Relaxed point defects in CuZn2GaTe4 (I-42m)

Each is one defect in a periodic cell, named by the atoms that it adds and removes. Nearby atoms may have rearranged, and its site needn't be the most stable one. Unless it was free, the lattice is the bulk crystal's, which may come from another functional.

K in place of one Zn atom (Cu6Ga6KTe24Zn11, charge -1), loosely relaxed in r2SCAN:
48
Lattice="3.0376 -9.1128 -6.0544 3.0376 9.1128 -6.0544 9.1128 -3.0376 6.0544" pbc="T T T"
Zn 6.077 -3.053 -9.092
K 6.038 2.99 -9.031
Te 4.546 -4.542 -7.555
Te 7.599 -1.543 -7.557
Te 4.224 1.272 -7.232
Ga 6.15 -6.116 -6.141
Cu 9.108 -3.028 -6.069
Ga 6.026 -0.088 -5.998
Cu 9.212 3.018 -5.925
Te 4.71 -7.837 -4.893
Te 7.609 -4.525 -4.598
Te 13.708 -4.528 -4.581
Te 10.598 -1.529 -4.592
Te 7.644 1.503 -4.589
Te 4.572 4.564 -4.577
Te 4.537 -1.654 -4.495
Zn 6.024 -9.093 -3.073
Zn 9.046 -6.099 -3.052
Zn 12.111 -3.065 -3.063
Zn 6.138 3.046 -3.091
Zn 6.142 -3.031 -2.953
Zn 3.064 -0.021 -3.03
Zn 9.165 0.023 -3.02
Te 7.439 -7.537 -1.553
Te 10.596 -4.593 -1.565
Te 4.682 1.492 -1.578
Te 10.594 -10.639 -1.462
Te 1.534 -1.558 -1.531
Te 7.648 -1.443 -1.469
Te 10.691 1.501 -1.469
Te 7.572 4.586 -1.491
Te 4.835 -4.388 -1.204
Ga 8.997 -9.053 -0.075
Cu 12.185 -6.007 -0.093
Cu 12.098 5.977 -0.13
Ga 9.137 -3.045 0.016
Cu 6.099 0.01 -0.009
Ga 9.123 3.042 -0.007
Ga 3.121 -2.956 0.057
Cu 12.071 0.047 0.135
Te 10.438 -7.365 1.203
Te 7.569 1.505 1.487
Te 7.604 -4.543 1.576
Te 10.606 -1.49 1.585
Te 4.632 -1.422 1.559
Zn 9.137 -6.091 3.017
Zn 6.073 -3.019 3.025
Zn 9.055 -0.001 3.079

K in place of one Zn atom (Cu6Ga6KTe24Zn11, atomic moments summing to 0.8 μB), loosely relaxed in r2SCAN:
48
Lattice="3.0376 -9.1128 -6.0544 3.0376 9.1128 -6.0544 9.1128 -3.0376 6.0544" pbc="T T T"
K 6.077 2.846 -9.163
Zn 6.082 -3.04 -9.095
Zn 9.095 -0.01 -9.1
Te 4.543 -4.529 -7.56
Te 7.594 -1.536 -7.553
Te 4.233 1.308 -7.235
Ga 6.178 -6.095 -6.164
Cu 9.106 -3.022 -6.077
Ga 6.018 -0.073 -5.988
Cu 9.186 3.035 -5.962
Te 4.825 -7.94 -4.982
Te 7.614 -4.517 -4.6
Te 13.709 -4.519 -4.583
Te 10.599 -1.536 -4.593
Te 7.658 1.507 -4.599
Te 4.569 4.566 -4.576
Te 4.536 -1.656 -4.498
Zn 9.057 -6.094 -3.068
Zn 6.159 3.06 -3.105
Zn 12.125 -3.055 -3.047
Zn 3.072 -0.016 -3.03
Zn 9.162 0.016 -3.022
Zn 12.151 3.007 -3.022
Zn 6.136 -3.038 -2.947
Te 7.454 -7.527 -1.56
Te 10.598 -4.592 -1.569
Te 4.707 1.5 -1.602
Te 10.602 -10.635 -1.466
Te 1.537 -1.57 -1.547
Te 7.646 -1.452 -1.473
Te 10.677 1.496 -1.465
Te 7.573 4.595 -1.493
Te 4.767 -4.436 -1.276
Ga 9.002 -9.051 -0.06
Cu 12.172 -6.008 -0.09
Cu 12.098 5.973 -0.144
Ga 9.14 -3.045 0.023
Cu 6.102 0.007 -0.025
Ga 9.116 3.049 -0.005
Ga 3.119 -2.971 0.06
Cu 12.064 0.054 0.143
Te 10.45 -7.354 1.222
Te 4.655 -1.439 1.537
Te 7.569 1.5 1.48
Te 7.59 -4.557 1.553
Te 10.608 -1.489 1.587
Zn 6.08 -3.029 3.033
Zn 9.056 0.006 3.078
